Relaxed structures: Fm-3m Al(110) on Pnma Li3PO4(100)

8 cells of Al(110) on 3 of Li3PO4(100), with [1-1-2] along [001]; the film is strained by +4.1% and −4.8% in the plane and +1.1% along its normal. The learned potential PET-MAD placed the film on the substrate, for up to three pairs of terminations. DFT then relaxed up to 6 Å on each side of the interface, with the rest of the substrate held and the rest of the film rigid, and the same atoms of each slab alone.

The interface (Al72Li72O96P24), relaxed in r2SCAN+rVV10:
264
Lattice="4.8759 0 0 0 18.1908 0 0 0 46.08" pbc="T T F"
O 1.004 0.243 6.784
O 0.999 2.786 6.786
O 1.004 6.307 6.784
O 0.999 8.85 6.786
O 1.004 12.371 6.784
O 0.999 14.913 6.786
Li 4.004 0.057 6.867
Li 3.999 2.977 6.862
Li 4.004 6.121 6.867
Li 3.999 9.041 6.862
Li 4.004 12.184 6.867
Li 3.999 15.104 6.862
P 1.502 1.515 7.484
O 3.059 1.518 7.483
P 1.502 7.579 7.484
O 3.059 7.581 7.483
P 1.502 13.642 7.484
O 3.059 13.645 7.483
Li 1.049 4.547 7.581
Li 1.049 10.61 7.581
Li 1.049 16.674 7.581
O 3.853 4.549 7.868
O 3.853 10.613 7.868
O 3.853 16.676 7.868
O 1.022 1.513 8.961
O 1.022 7.577 8.961
O 1.022 13.64 8.961
Li 3.877 1.516 9.236
Li 3.877 7.58 9.236
Li 3.877 13.644 9.236
O 1.819 4.545 9.349
P 3.359 4.548 9.333
O 1.819 10.609 9.349
P 3.359 10.611 9.333
O 1.819 16.672 9.349
P 3.359 16.675 9.333
Li 0.958 3.033 10.113
O 3.878 3.289 10.056
O 3.874 5.809 10.056
Li 0.958 6.059 10.113
Li 0.958 9.097 10.113
O 3.878 9.352 10.056
O 3.874 11.873 10.056
Li 0.958 12.122 10.113
Li 0.958 15.16 10.113
O 3.878 15.416 10.056
O 3.874 17.936 10.056
Li 0.958 18.186 10.113
Li 3.391 0.008 11.887
Li 3.391 3.024 11.887
Li 3.391 6.072 11.887
Li 3.391 9.087 11.887
Li 3.391 12.135 11.887
Li 3.391 15.151 11.887
O 1.435 0.257 11.953
O 1.435 2.775 11.953
O 1.435 6.32 11.953
O 1.435 8.839 11.953
O 1.435 12.384 11.953
O 1.435 14.902 11.953
P 0.927 1.516 12.686
O 4.26 1.516 12.672
P 0.927 7.58 12.686
O 4.26 7.58 12.672
P 0.927 13.643 12.686
O 4.26 13.643 12.672
Li 1.447 4.548 12.805
Li 1.447 10.611 12.805
Li 1.447 16.675 12.805
O 3.444 4.548 13.064
O 3.444 10.611 13.064
O 3.444 16.675 13.064
O 1.432 1.516 14.139
O 1.432 7.58 14.139
O 1.432 13.643 14.139
Li 3.429 1.516 14.397
Li 3.429 7.58 14.397
Li 3.429 13.643 14.397
O 0.616 4.548 14.53
P 3.949 4.548 14.516
O 0.616 10.611 14.53
P 3.949 10.611 14.516
O 0.616 16.675 14.53
P 3.949 16.675 14.516
O 3.441 3.288 15.249
O 3.441 5.807 15.249
O 3.441 9.352 15.249
O 3.441 11.871 15.249
O 3.441 15.416 15.249
O 3.441 17.934 15.249
Li 1.485 3.04 15.315
Li 1.485 6.055 15.315
Li 1.485 9.103 15.315
Li 1.485 12.119 15.315
Li 1.485 15.167 15.315
Li 1.485 18.183 15.315
Li 3.923 0.008 17.09
Li 3.923 3.024 17.09
Li 3.923 6.072 17.09
Li 3.923 9.087 17.09
Li 3.923 12.135 17.09
Li 3.923 15.151 17.09
O 1.004 0.257 17.156
O 1.004 2.775 17.156
O 1.004 6.32 17.156
O 1.004 8.839 17.156
O 1.004 12.384 17.156
O 1.004 14.902 17.156
P 1.511 1.516 17.889
O 3.054 1.516 17.875
P 1.511 7.58 17.889
O 3.054 7.58 17.875
P 1.511 13.643 17.889
O 3.054 13.643 17.875
Li 0.99 4.548 18.008
Li 0.99 10.611 18.008
Li 0.99 16.675 18.008
O 3.87 4.548 18.266
O 3.87 10.611 18.266
O 3.87 16.675 18.266
O 1.006 1.516 19.341
O 1.006 7.58 19.341
O 1.006 13.643 19.341
Li 3.885 1.516 19.6
Li 3.885 7.58 19.6
Li 3.885 13.643 19.6
O 1.822 4.548 19.733
P 3.365 4.548 19.719
O 1.822 10.611 19.733
P 3.365 10.611 19.719
O 1.822 16.675 19.733
P 3.365 16.675 19.719
Li 0.953 3.04 20.518
O 3.872 3.288 20.452
O 3.872 5.807 20.452
Li 0.953 6.055 20.518
Li 0.953 9.103 20.518
O 3.872 9.352 20.452
O 3.872 11.871 20.452
Li 0.953 12.119 20.518
Li 0.953 15.167 20.518
O 3.872 15.416 20.452
O 3.872 17.934 20.452
Li 0.953 18.183 20.518
Li 3.366 15.116 22.245
O 1.403 2.765 22.346
Li 3.38 2.976 22.3
O 1.43 8.83 22.321
Li 3.398 9.029 22.279
Li 3.393 12.098 22.292
O 1.424 14.899 22.307
Li 3.389 18.161 22.329
O 1.427 0.242 22.393
Li 3.411 6.034 22.351
O 1.451 6.309 22.415
O 1.451 12.376 22.366
O 4.246 13.631 22.999
P 0.912 1.514 23.108
O 4.242 1.49 23.121
P 0.941 7.595 23.108
O 4.272 7.569 23.122
P 0.911 13.651 23.054
Li 1.444 4.518 23.247
Li 1.472 10.594 23.175
Li 1.426 16.638 23.21
O 3.423 4.43 23.538
O 3.457 10.503 23.467
O 3.407 16.553 23.477
O 1.385 13.717 24.516
O 1.429 1.565 24.559
O 1.464 7.689 24.557
Li 3.391 13.752 24.695
Li 3.426 1.535 24.908
Li 3.482 7.692 24.914
O 0.651 10.704 24.884
P 3.986 10.76 24.887
O 0.576 16.654 24.93
P 3.909 16.678 24.926
O 0.608 4.573 24.974
P 3.941 4.622 24.976
O 3.45 12.07 25.422
O 3.426 5.923 25.559
O 3.37 17.94 25.569
Li 1.53 6.136 25.72
Li 1.467 9.212 25.729
Li 1.564 12.204 25.67
O 3.41 15.403 25.735
Li 1.475 18.171 25.686
Li 1.384 3.035 25.783
Li 1.337 15.138 25.784
O 3.42 3.416 25.877
O 3.482 9.619 25.865
Al 3.492 15.048 27.691
Al 3.511 10.014 27.829
Al 3.369 3.453 27.865
Al 0.072 12.483 28.05
Al 1.544 1.3 28.18
Al 0.056 5.744 28.212
Al 1.756 7.865 28.203
Al 4.845 17.292 28.253
Al 1.059 14.839 28.836
Al 2.659 12.534 29.228
Al 1.1 10.254 29.288
Al 0.82 3.507 29.442
Al 2.364 17.136 29.423
Al 3.938 1.302 29.481
Al 2.545 5.64 29.474
Al 4.231 8.003 29.487
Al 0.401 12.651 30.745
Al 3.606 10.331 30.823
Al 2.885 14.825 30.834
Al 1.466 1.204 30.928
Al 3.229 3.473 30.946
Al 1.854 8.034 30.928
Al 4.646 17.071 30.919
Al 0.112 5.743 30.961
Al 3.855 1.183 32.314
Al 0.768 3.468 32.337
Al 2.566 5.761 32.334
Al 4.34 8.052 32.31
Al 1.243 10.335 32.253
Al 3.02 12.546 32.275
Al 0.276 14.836 32.316
Al 2.098 17.118 32.305
Al 1.36 1.204 33.791
Al 3.188 3.478 33.791
Al 0.141 5.752 33.791
Al 1.969 8.026 33.791
Al 3.798 10.3 33.791
Al 0.75 12.574 33.791
Al 2.579 14.847 33.791
Al 4.407 17.121 33.791
Al 3.799 1.204 35.229
Al 0.751 3.478 35.229
Al 2.58 5.752 35.229
Al 4.408 8.026 35.229
Al 1.361 10.3 35.229
Al 3.189 12.573 35.229
Al 0.142 14.847 35.229
Al 1.97 17.121 35.229
Al 1.361 1.203 36.628
Al 3.19 3.477 36.628
Al 0.142 5.751 36.628
Al 1.971 8.024 36.628
Al 3.799 10.298 36.628
Al 0.752 12.572 36.628
Al 2.58 14.846 36.628
Al 4.409 17.12 36.628
Al 3.798 1.201 38.092
Al 0.75 3.474 38.092
Al 2.579 5.748 38.092
Al 4.407 8.022 38.092
Al 1.36 10.296 38.092
Al 3.188 12.57 38.092
Al 0.141 14.844 38.092
Al 1.969 17.118 38.092
Al 1.358 1.202 39.445
Al 3.187 3.475 39.445
Al 0.139 5.749 39.445
Al 1.968 8.023 39.445
Al 3.796 10.297 39.445
Al 0.749 12.571 39.445
Al 2.577 14.845 39.445
Al 4.406 17.119 39.445

The strained slab of Fm-3m Al(110) alone (Al72), relaxed in r2SCAN+rVV10:
72
Lattice="4.8759 0 0 0 18.1908 0 0 0 25.6" pbc="T T F"
Al 1.312 1.209 7.09
Al 3.141 3.483 7.09
Al 0.094 5.757 7.09
Al 1.923 8.031 7.09
Al 3.75 10.305 7.09
Al 0.703 12.578 7.09
Al 2.531 14.852 7.09
Al 4.36 17.126 7.09
Al 3.75 1.209 8.468
Al 0.703 3.483 8.468
Al 2.531 5.757 8.468
Al 4.361 8.031 8.468
Al 1.312 10.304 8.468
Al 3.141 12.578 8.468
Al 0.093 14.852 8.468
Al 1.922 17.126 8.468
Al 1.312 1.209 9.925
Al 3.141 3.483 9.925
Al 0.093 5.757 9.925
Al 1.922 8.031 9.925
Al 3.75 10.305 9.925
Al 0.703 12.578 9.925
Al 2.531 14.852 9.925
Al 4.36 17.126 9.925
Al 3.75 1.209 11.34
Al 0.703 3.483 11.34
Al 2.531 5.757 11.341
Al 4.36 8.031 11.341
Al 1.312 10.305 11.34
Al 3.14 12.579 11.34
Al 0.093 14.853 11.34
Al 1.922 17.126 11.34
Al 1.312 1.21 12.796
Al 3.141 3.483 12.796
Al 0.093 5.757 12.796
Al 1.922 8.031 12.796
Al 3.75 10.305 12.796
Al 0.703 12.579 12.796
Al 2.531 14.853 12.796
Al 4.359 17.127 12.796
Al 3.751 1.209 14.234
Al 0.704 3.483 14.234
Al 2.532 5.757 14.234
Al 4.361 8.031 14.234
Al 1.313 10.305 14.234
Al 3.142 12.579 14.234
Al 0.094 14.853 14.234
Al 1.923 17.127 14.234
Al 1.314 1.208 15.633
Al 3.142 3.482 15.633
Al 0.095 5.756 15.633
Al 1.923 8.03 15.633
Al 3.752 10.304 15.633
Al 0.704 12.577 15.633
Al 2.533 14.851 15.633
Al 4.361 17.125 15.633
Al 3.75 1.206 17.097
Al 0.703 3.48 17.097
Al 2.531 5.754 17.097
Al 4.36 8.027 17.097
Al 1.312 10.301 17.097
Al 3.141 12.575 17.097
Al 0.093 14.849 17.097
Al 1.922 17.123 17.097
Al 1.311 1.207 18.45
Al 3.139 3.481 18.45
Al 0.092 5.755 18.45
Al 1.92 8.028 18.45
Al 3.749 10.302 18.45
Al 0.701 12.576 18.45
Al 2.53 14.85 18.45
Al 4.358 17.124 18.45
